Crystal record: ReCoB2 (Amm2)

ReCoB2 was built from MnFeB2 (Amm2; itself a constructed crystal) by replacing Mn by Re, then replacing Fe by Co.

r2SCAN: meta-GGA DFT (our DFT code), gave the structure
HSE06: hybrid DFT (our DFT code), relaxed for itself
PBEsol: plane-wave DFT (our DFT code), relaxed for itself
MACE-MPA-0: machine-learned potential, relaxed for itself

Computing times, on virtual CPUs of a shared AMD EPYC server
Method | k-points | One run
r2SCAN (our DFT code) | 13×14×14 | 81 s on 1 CPU
r2SCAN (VASP) | 13×14×14 | not given
PBEsol (our DFT code) | 13×14×14 | 34 s on 1 CPU
r2SCAN+rVV10 (our DFT code) | 13×14×14 | 33 s on 1 CPU
TM (VASP) | 13×14×14 | not given
HSE06 (our DFT code) | 11×11×11 | 36 s on 4 CPUs
HSEsol (our DFT code) | 11×11×11 | 38 s on 4 CPUs
MACE-MPA-0 | n/a | under 1 s on 1 CPU
PBEsol+DMFT (w2dynamics) | 16×16×16 | not given
One run is the wall time to compute the 4-atom cell from scratch, at fixed geometry with those k-points, plus any analysis of its bands, orbitals and charges, which differs between methods. DMFT's k-points and times are for primitive cells, which can have fewer atoms, and one run covers its bands and all the iterations of its loop.

The properties listed below are for a state with no moment on Co. HSE06 tends to make a metal's bands too wide and its moments too large, so a GGA is often nearer to measurement. The density of states is a broadened average over interpolated bands, and can be 20% or more from the value at the Fermi level itself.

data_ReCoB2
_symmetry_space_group_name_H-M 'Amm2'
_symmetry_Int_Tables_number 38
_cell_length_a 3.006
_cell_length_b 3.007
_cell_length_c 7.884
_cell_angle_alpha 90
_cell_angle_beta 90
_cell_angle_gamma 90
loop_
_atom_site_label
_atom_site_fract_x
_atom_site_fract_y
_atom_site_fract_z
B1 0 0 0.283
B2 0.5 0 0.4164
Re1 0 0 0.0032
Co1 0.5 0 0.7274

At 0 K, r2SCAN finds no imaginary vibration at the zone centre, though MACE-MPA-0 finds a vibration that is very soft or unstable.

Property | r2SCAN | HSE06 | PBEsol | MACE-MPA-0
Formation energy (eV/atom) | −0.211 | −0.148 | −0.298 | −0.229
Volume per atom (Å³) | 8.91 | 8.81 | 8.85 | 9.04
Bulk modulus (GPa) | n/a | 356 | 346 | 341
Density of states at E_F (states/eV per atom) | 0.52 | 0.37 | 0.55 | n/a
Shear modulus (GPa) | n/a | 159 | 140 | 107
Debye temperature from elasticity (K) | n/a | 574 | 540 | 475
Highest phonon at Γ (cm⁻¹) | 742 | 748 | 748 | 585

It has no band gap in r2SCAN, and the states at the Fermi level are mainly Co d and Re d. It has none in HSE06 or HSEsol either. Dynamical mean-field theory (PBEsol+DMFT in w2dynamics; U = 7.3 eV and J = 0.88 eV on Co d) describes the paramagnet at 600 K. Such results depend on U and J. The paramagnet is a Fermi liquid. It has a mass enhancement of 1.2 and no large unscreened d moment.